Relaxed structures from a DFT study of Ga on P's site at the perfect screw dislocation in InP (F-43m)

They can include metastable forms and reference structures, such as a clean host or a free molecule. Learned potentials proposed many of the starting structures, and made any amorphous part.

The defect in the perfect supercell (GaIn288P287, charge +2), relaxed in r2SCAN with forces of up to 0.15 eV/Å left:
576
Lattice="21.7031 -20.4618 0 21.7031 20.4618 0 0 0 16.707" pbc="T T T"
P 21.71 -17.898 0.004
In 24.124 -17.047 0.001
P 16.881 -14.493 0.001
P 24.116 -14.491 -0.001
In 19.294 -13.64 0.001
P 12.058 -11.086 0
P 19.289 -11.084 -0.001
In 14.469 -10.231 0
In 28.93 -10.234 -0.001
P 14.468 -7.674 -0.001
In 9.65 -6.821 0.001
In 31.338 -6.845 0.015
P 9.649 -4.263 0.001
In 4.838 -3.409 0.004
P 4.83 -0.851 0.003
P 41.015 -0.846 0.013
In 0.025 0.012 0.008
In 7.241 0.001 0
In 36.218 0.012 0.008
P 7.237 2.561 -0.001
P 36.177 2.56 -0.001
In 38.593 3.416 0.006
P 24.115 5.969 -0.002
In 19.299 6.816 -0.001
In 33.761 6.821 -0.001
P 19.301 9.376 0.006
P 26.529 9.379 0.003
In 14.483 10.184 0.011
In 21.716 10.228 0.005
In 28.941 10.232 0.001
P 14.513 12.782 0.044
P 21.716 12.787 0.013
P 28.941 12.788 0.004
In 16.946 13.626 0.025
In 24.13 13.643 0.008
P 24.128 16.2 0.011
In 19.409 17.067 0.049
P 38.72 -4.283 0.117
In 33.634 -3.308 0.258
In 20.506 -17.046 2.093
P 20.499 -14.491 2.089
P 27.731 -14.493 2.086
In 15.678 -13.639 2.09
In 22.911 -13.639 2.088
P 15.674 -11.084 2.088
P 22.907 -11.082 2.085
P 30.139 -11.085 2.084
In 10.853 -10.231 2.089
In 18.085 -10.23 2.087
In 25.316 -10.232 2.085
P 10.853 -7.675 2.089
P 18.083 -7.673 2.085
P 25.315 -7.673 2.08
P 32.55 -7.683 2.092
In 34.954 -6.85 2.116
In 13.263 -6.821 2.087
In 20.492 -6.819 2.083
In 27.723 -6.827 2.082
P 6.036 -4.263 2.095
P 13.261 -4.263 2.087
P 20.49 -4.262 2.082
P 27.724 -4.267 2.063
P 35.017 -4.282 2.112
In 8.447 -3.41 2.09
In 15.67 -3.41 2.084
In 22.896 -3.407 2.078
In 30.12 -3.399 2.086
In 37.436 -3.389 2.134
P 1.218 -0.85 2.097
P 8.443 -0.852 2.089
P 15.672 -0.851 2.084
P 22.902 -0.851 2.079
P 30.142 -0.85 2.064
P 37.394 -0.844 2.103
In 3.63 0.004 2.093
In 10.854 -0.001 2.087
In 18.081 0.001 2.082
In 25.308 0.006 2.076
In 32.541 0.017 2.098
In 39.814 0.01 2.103
P 3.621 2.561 2.09
P 10.852 2.56 2.086
P 18.084 2.561 2.084
P 25.316 2.56 2.081
P 32.561 2.564 2.072
P 39.795 2.562 2.094
In 6.033 3.41 2.088
In 13.262 3.408 2.084
In 20.496 3.41 2.083
In 27.724 3.417 2.079
In 34.976 3.415 2.092
P 13.263 5.972 2.085
P 20.499 5.968 2.089
P 27.731 5.97 2.085
P 34.969 5.968 2.087
In 8.437 6.816 2.087
In 15.677 6.808 2.088
In 22.911 6.821 2.087
In 30.142 6.822 2.085
P 15.688 9.376 2.103
P 22.914 9.378 2.094
P 30.146 9.377 2.089
In 10.845 10.214 2.093
In 18.107 10.217 2.101
In 25.326 10.232 2.091
P 18.112 12.774 2.12
P 25.327 12.789 2.097
In 20.526 13.636 2.107
In 27.74 13.642 2.093
P 20.553 16.193 2.14
In 22.957 17.056 2.114
P 31.352 -4.267 4.149
P 21.707 -17.903 4.18
In 24.12 -17.05 4.178
P 16.882 -14.492 4.178
P 24.114 -14.493 4.176
In 19.294 -13.638 4.178
In 26.525 -13.643 4.175
P 12.059 -11.085 4.177
P 19.291 -11.082 4.175
P 26.522 -11.084 4.172
In 14.47 -10.23 4.177
In 21.701 -10.23 4.174
In 28.93 -10.236 4.174
P 14.468 -7.674 4.176
P 21.699 -7.672 4.171
P 28.931 -7.676 4.169
In 9.65 -6.822 4.179
In 16.877 -6.82 4.174
In 24.107 -6.821 4.169
In 31.336 -6.828 4.18
P 9.648 -4.264 4.179
P 16.873 -4.262 4.172
P 24.11 -4.263 4.161
P 38.602 -4.266 4.22
In 4.843 -3.409 4.189
In 12.059 -3.411 4.176
In 19.281 -3.408 4.168
In 26.516 -3.406 4.16
In 33.752 -3.398 4.205
P 4.83 -0.852 4.182
P 12.057 -0.852 4.175
P 26.522 -0.851 4.159
P 41.006 -0.851 4.19
P 19.286 -0.849 4.17
P 33.77 -0.849 4.163
In 0.014 0.004 4.185
In 7.241 0 4.178
In 14.467 -0.001 4.173
In 21.695 0.003 4.167
In 28.927 0.006 4.163
In 36.184 0.012 4.19
P 7.236 2.558 4.176
P 14.468 2.56 4.173
P 21.7 2.56 4.171
P 28.937 2.559 4.163
P 36.177 2.562 4.181
In 9.646 3.408 4.175
In 16.879 3.408 4.173
In 24.109 3.414 4.169
In 31.345 3.412 4.17
In 38.591 3.417 4.182
P 9.645 5.968 4.174
P 16.882 5.97 4.178
P 24.115 5.97 4.175
P 31.352 5.966 4.17
In 12.055 6.814 4.176
In 19.297 6.814 4.18
In 26.525 6.824 4.173
In 33.763 6.822 4.177
P 12.059 9.376 4.176
P 19.301 9.373 4.191
P 26.529 9.379 4.179
In 14.469 10.223 4.186
In 21.715 10.227 4.186
In 28.941 10.231 4.178
P 14.48 12.785 4.188
P 21.717 12.784 4.196
P 28.942 12.787 4.181
In 16.896 13.638 4.194
In 24.13 13.64 4.188
P 24.138 16.197 4.203
In 19.315 17.056 4.203
P 27.722 -4.264 6.243
In 22.891 -3.408 6.245
In 30.125 -3.405 6.236
P 30.139 -0.851 6.244
In 25.309 0.005 6.248
In 20.503 -17.049 6.268
P 20.497 -14.493 6.266
P 27.73 -14.495 6.263
In 15.677 -13.638 6.267
In 22.908 -13.641 6.264
P 15.674 -11.083 6.265
P 22.905 -11.084 6.262
P 30.139 -11.086 6.26
In 10.855 -10.232 6.266
In 18.085 -10.23 6.263
In 25.314 -10.233 6.26
P 10.854 -7.676 6.267
P 18.082 -7.673 6.262
P 25.312 -7.675 6.257
P 32.553 -7.676 6.259
In 13.264 -6.821 6.265
In 20.491 -6.82 6.258
In 27.717 -6.822 6.255
In 34.962 -6.827 6.269
P 6.039 -4.265 6.277
P 13.263 -4.263 6.264
P 20.486 -4.263 6.253
P 34.977 -4.269 6.265
In 8.449 -3.411 6.27
In 15.672 -3.409 6.262
In 37.388 -3.403 6.297
P 1.212 -0.853 6.273
P 8.443 -0.853 6.266
P 15.672 -0.85 6.261
P 22.902 -0.852 6.252
P 37.383 -0.85 6.274
In 3.625 0 6.269
In 10.854 -0.002 6.264
In 18.081 0.002 6.26
In 32.545 0.01 6.252
In 39.798 0.006 6.274
P 3.619 2.557 6.266
P 10.852 2.557 6.263
P 18.084 2.562 6.263
P 25.318 2.56 6.254
P 32.557 2.561 6.255
P 39.793 2.559 6.27
In 6.03 3.408 6.264
In 13.262 3.407 6.262
In 20.496 3.409 6.262
In 27.726 3.416 6.252
In 34.969 3.417 6.268
P 13.264 5.967 6.262
P 20.5 5.967 6.268
P 27.733 5.97 6.259
P 34.968 5.969 6.266
In 8.437 6.815 6.261
In 15.673 6.818 6.265
In 22.912 6.819 6.266
In 30.144 6.821 6.26
P 15.678 9.379 6.27
P 22.915 9.376 6.273
P 30.147 9.376 6.264
In 10.844 10.225 6.26
In 18.092 10.228 6.274
In 25.327 10.23 6.27
P 18.093 12.788 6.282
P 25.329 12.786 6.276
In 20.509 13.641 6.279
In 27.741 13.64 6.271
P 20.504 16.198 6.292
In 22.919 17.054 6.281
In 26.523 -13.645 8.35
P 26.52 -11.086 8.348
In 21.698 -10.233 8.349
In 28.927 -10.236 8.345
P 21.694 -7.676 8.347
P 28.926 -7.676 8.342
In 24.101 -6.824 8.343
In 31.329 -6.821 8.335
P 16.877 -4.263 8.349
P 24.086 -4.266 8.332
P 31.332 -4.263 8.32
In 19.286 -3.409 8.346
In 26.483 -3.406 8.316
In 33.735 -3.398 8.33
P 19.288 -0.851 8.347
P 26.514 -0.851 8.334
P 33.757 -0.847 8.336
In 21.698 0 8.343
In 28.917 0.013 8.326
P 21.703 2.557 8.348
P 28.933 2.565 8.339
In 24.113 3.41 8.346
In 31.342 3.418 8.341
P 9.644 5.966 8.349
P 31.351 5.97 8.35
In 12.054 6.815 8.347
In 26.528 6.821 8.35
P 12.056 9.376 8.347
P 21.704 -17.905 8.356
In 24.117 -17.052 8.354
P 16.88 -14.494 8.355
P 24.113 -14.495 8.352
In 19.292 -13.641 8.353
P 12.06 -11.086 8.355
P 19.288 -11.085 8.352
In 14.47 -10.231 8.354
P 14.469 -7.674 8.353
In 9.651 -6.822 8.355
In 16.878 -6.82 8.351
P 9.652 -4.265 8.357
P 38.578 -4.262 8.392
In 4.83 -3.41 8.361
In 12.061 -3.411 8.353
P 4.826 -0.854 8.357
P 12.059 -0.852 8.352
P 40.998 -0.853 8.362
In 0.006 0.002 8.359
In 7.238 -0.002 8.354
In 14.468 0 8.351
In 36.171 0.007 8.356
P 7.235 2.556 8.352
P 14.469 2.56 8.351
P 36.173 2.559 8.355
In 9.645 3.406 8.35
In 16.879 3.411 8.352
In 38.586 3.414 8.356
P 16.881 5.974 8.354
P 24.118 5.967 8.351
In 19.295 6.819 8.355
In 33.763 6.82 8.355
P 19.297 9.379 8.36
P 26.532 9.376 8.356
In 14.463 10.23 8.35
In 21.711 10.229 8.36
In 28.943 10.229 8.354
P 14.471 12.791 8.357
P 21.71 12.787 8.365
P 28.944 12.785 8.357
In 16.885 13.644 8.364
In 24.124 13.64 8.362
P 24.119 16.197 8.367
In 19.294 17.055 8.374
In 20.5 -17.051 10.443
P 20.495 -14.496 10.442
P 27.729 -14.496 10.438
In 15.675 -13.643 10.443
In 22.907 -13.644 10.44
P 15.673 -11.087 10.443
P 22.902 -11.087 10.438
P 30.137 -11.087 10.433
In 10.855 -10.232 10.443
In 18.084 -10.232 10.44
In 25.31 -10.236 10.434
In 32.543 -10.238 10.425
P 10.855 -7.675 10.444
P 18.082 -7.675 10.439
P 25.305 -7.679 10.433
P 32.543 -7.677 10.424
In 13.265 -6.821 10.441
In 20.491 -6.822 10.436
In 27.709 -6.825 10.424
In 34.937 -6.802 10.414
P 6.036 -4.265 10.446
P 13.264 -4.263 10.441
P 20.489 -4.264 10.435
P 27.668 -4.269 10.403
P 34.937 -4.248 10.431
In 8.447 -3.411 10.443
In 15.674 -3.41 10.438
In 22.896 -3.41 10.43
In 30.049 -3.393 10.354
P 1.209 -0.853 10.447
P 8.443 -0.852 10.442
P 15.674 -0.851 10.438
P 22.903 -0.854 10.432
P 37.378 -0.851 10.445
P 30.122 -0.843 10.414
In 3.624 0 10.445
In 10.854 -0.001 10.44
In 18.084 0 10.436
In 25.309 0.002 10.426
In 32.529 0.015 10.407
In 39.794 0.004 10.446
P 3.618 2.557 10.442
P 10.852 2.56 10.439
P 18.086 2.56 10.437
P 25.318 2.557 10.433
P 32.55 2.566 10.432
P 39.789 2.557 10.445
In 6.029 3.407 10.44
In 13.263 3.408 10.438
In 20.498 3.409 10.436
In 27.726 3.415 10.431
In 34.967 3.406 10.444
P 13.263 5.973 10.437
P 20.501 5.967 10.44
P 27.733 5.969 10.438
P 34.968 5.961 10.445
In 8.435 6.814 10.434
In 15.674 6.818 10.443
In 22.913 6.819 10.44
In 30.143 6.822 10.439
P 15.68 9.389 10.438
P 22.915 9.377 10.445
P 30.147 9.377 10.443
In 18.099 10.231 10.449
In 25.328 10.23 10.444
P 25.328 12.786 10.447
In 27.74 13.64 10.445
In 37.36 -3.4 10.472
P 18.093 12.791 10.45
In 20.511 13.64 10.452
P 20.498 16.197 10.459
In 22.918 17.054 10.454
P 31.205 -4.268 12.445
P 21.704 -17.905 12.532
In 24.118 -17.053 12.531
P 16.877 -14.502 12.532
P 24.112 -14.496 12.529
In 19.289 -13.645 12.53
In 26.522 -13.647 12.526
P 12.059 -11.086 12.532
P 19.287 -11.088 12.529
P 26.516 -11.089 12.524
In 14.469 -10.231 12.53
In 21.697 -10.234 12.526
In 28.922 -10.24 12.515
P 14.468 -7.675 12.53
P 21.695 -7.676 12.525
P 28.915 -7.683 12.517
In 9.65 -6.821 12.532
In 16.878 -6.821 12.528
In 24.102 -6.823 12.521
In 31.311 -6.819 12.483
P 9.65 -4.263 12.532
P 16.877 -4.263 12.527
P 24.098 -4.266 12.52
In 4.836 -3.409 12.533
In 12.06 -3.41 12.529
In 19.285 -3.41 12.524
In 26.501 -3.408 12.51
In 33.572 -3.424 12.46
P 4.828 -0.852 12.532
P 12.059 -0.851 12.528
P 19.289 -0.852 12.524
P 26.514 -0.853 12.516
P 33.738 -0.856 12.496
P 40.999 -0.852 12.536
In 0.014 0.003 12.536
In 7.24 0.001 12.53
In 14.469 0 12.526
In 21.698 0 12.521
In 28.916 0.009 12.504
In 36.164 -0.024 12.53
P 36.169 2.535 12.536
P 7.237 2.56 12.529
P 14.47 2.561 12.526
P 21.702 2.558 12.524
P 28.933 2.562 12.52
In 9.648 3.409 12.527
In 16.881 3.408 12.526
In 24.112 3.411 12.522
In 31.341 3.416 12.52
In 38.582 3.404 12.532
P 9.646 5.973 12.525
P 16.884 5.972 12.527
P 24.117 5.968 12.528
P 31.349 5.969 12.528
In 12.057 6.813 12.525
In 19.299 6.817 12.529
In 26.527 6.822 12.527
In 33.761 6.821 12.53
P 12.056 9.387 12.519
P 19.301 9.377 12.533
P 26.53 9.378 12.532
In 14.471 10.205 12.528
In 21.716 10.229 12.534
In 28.942 10.231 12.531
P 14.487 12.814 12.501
P 21.714 12.787 12.537
P 28.942 12.788 12.533
In 24.128 13.64 12.536
In 16.922 13.653 12.545
P 24.126 16.197 12.536
P 38.575 -4.253 12.57
In 19.313 17.059 12.552
Ga 35.033 -4.203 14.457
In 20.504 -17.053 14.621
P 20.494 -14.497 14.619
P 27.733 -14.489 14.615
In 15.676 -13.642 14.619
In 22.907 -13.644 14.617
P 15.673 -11.086 14.619
P 22.903 -11.086 14.615
P 30.135 -11.076 14.611
In 10.853 -10.231 14.619
In 18.084 -10.232 14.617
In 25.312 -10.235 14.613
P 10.854 -7.674 14.62
P 18.082 -7.675 14.616
P 25.31 -7.676 14.611
P 32.529 -7.653 14.599
In 34.987 -7.085 14.642
In 13.264 -6.821 14.618
In 20.491 -6.821 14.614
In 27.715 -6.823 14.605
P 6.036 -4.263 14.622
P 13.263 -4.263 14.617
P 20.489 -4.264 14.613
P 27.705 -4.266 14.606
In 8.447 -3.41 14.62
In 15.672 -3.41 14.615
In 22.895 -3.409 14.609
In 30.095 -3.389 14.568
P 1.215 -0.85 14.624
P 8.444 -0.851 14.619
P 15.673 -0.851 14.614
P 22.902 -0.853 14.61
P 37.385 -0.879 14.626
P 30.124 -0.843 14.6
In 3.63 0.003 14.621
In 10.854 0 14.616
In 18.083 0 14.612
In 25.308 0.004 14.605
In 32.525 0.011 14.568
In 39.814 -0.002 14.629
P 3.622 2.561 14.619
P 10.853 2.561 14.616
P 18.086 2.56 14.614
P 25.317 2.559 14.611
P 32.553 2.56 14.61
P 39.787 2.553 14.623
In 6.034 3.411 14.617
In 13.264 3.408 14.614
In 20.498 3.409 14.613
In 27.724 3.415 14.608
In 34.968 3.41 14.615
P 13.265 5.974 14.614
P 20.501 5.967 14.617
P 27.732 5.97 14.616
P 34.967 5.964 14.619
In 8.442 6.816 14.614
In 15.679 6.812 14.615
In 22.913 6.82 14.617
In 30.142 6.823 14.616
P 15.685 9.385 14.617
P 22.915 9.377 14.622
P 30.145 9.378 14.62
In 10.846 10.202 14.61
In 18.107 10.223 14.623
In 25.328 10.231 14.621
P 18.107 12.784 14.628
P 25.328 12.788 14.625
In 20.526 13.64 14.63
In 27.74 13.641 14.622
P 20.521 16.198 14.632
In 22.937 17.055 14.625
In 37.535 -3.445 14.785
In 26.526 -13.641 16.705
P 26.523 -11.082 16.702
In 21.7 -10.231 16.704
P 21.697 -7.674 16.702
P 28.93 -7.672 16.695
In 16.878 -6.82 16.704
In 24.105 -6.821 16.7
P 16.876 -4.263 16.703
P 24.101 -4.264 16.698
P 31.332 -4.276 16.655
In 12.059 -3.41 16.705
In 19.285 -3.409 16.701
In 26.502 -3.404 16.691
P 12.058 -0.851 16.705
P 19.288 -0.851 16.701
P 26.516 -0.85 16.695
P 33.78 -0.819 16.665
In 14.468 0 16.702
In 21.697 0.002 16.698
In 28.918 0.012 16.691
P 14.469 2.561 16.703
P 21.701 2.559 16.702
P 28.932 2.562 16.698
In 9.648 3.409 16.704
In 16.88 3.408 16.702
In 24.11 3.413 16.7
In 31.34 3.415 16.695
P 9.646 5.973 16.704
P 16.883 5.972 16.705
P 31.35 5.968 16.704
In 12.057 6.813 16.703
In 26.526 6.823 16.704
P 12.059 9.387 16.703
